Relaxed structures from a DFT study of NF3 adsorbed on a free monolayer of MoS2

They can include metastable forms and reference structures, such as a clean host or a free molecule. Learned potentials proposed many of the starting structures, and made any amorphous part.

A slab (F3Mo16NS32), relaxed in r2SCAN+rVV10 with the first atom held:
52
Lattice="12.6927 0 0 -6.3464 10.9922 0 0 0 20" pbc="T T F"
S 1.587 0.916 5
S 4.761 0.916 4.999
S 7.934 0.917 5
S 11.107 0.917 5
S 0.002 3.665 5.001
S 3.173 3.665 5
S 6.348 3.665 4.999
S 9.52 3.665 5
S -1.586 6.413 4.999
S 1.588 6.412 5
S 4.761 6.413 4.999
S 7.934 6.413 5
S -3.173 9.161 5
S 0.001 9.161 4.999
S 3.174 9.161 4.999
S 6.347 9.161 5
Mo 0.001 1.832 6.555
Mo 3.174 1.832 6.554
Mo 6.347 1.833 6.555
Mo 9.521 1.833 6.555
Mo -1.586 4.581 6.555
Mo 1.587 4.581 6.558
Mo 4.761 4.581 6.554
Mo 7.934 4.581 6.555
Mo -3.172 7.329 6.556
Mo 0 7.329 6.554
Mo 3.175 7.329 6.554
Mo 6.347 7.329 6.556
Mo -4.759 10.077 6.556
Mo -1.586 10.077 6.555
Mo 1.587 10.077 6.555
Mo 4.761 10.077 6.555
S 1.588 0.917 8.111
S 4.761 0.917 8.11
S 7.934 0.916 8.11
S 11.107 0.917 8.111
S -0.001 3.664 8.11
S 3.177 3.663 8.109
S 6.347 3.665 8.11
S 9.52 3.665 8.111
S -1.585 6.413 8.111
S 1.587 6.416 8.108
S 4.76 6.412 8.111
S 7.934 6.413 8.111
S -3.172 9.161 8.111
S 0.001 9.161 8.11
S 3.174 9.161 8.11
S 6.347 9.161 8.111
N 1.661 4.676 10.885
F 2.79 5.366 11.287
F 0.656 5.403 11.492
F 1.72 3.552 11.685
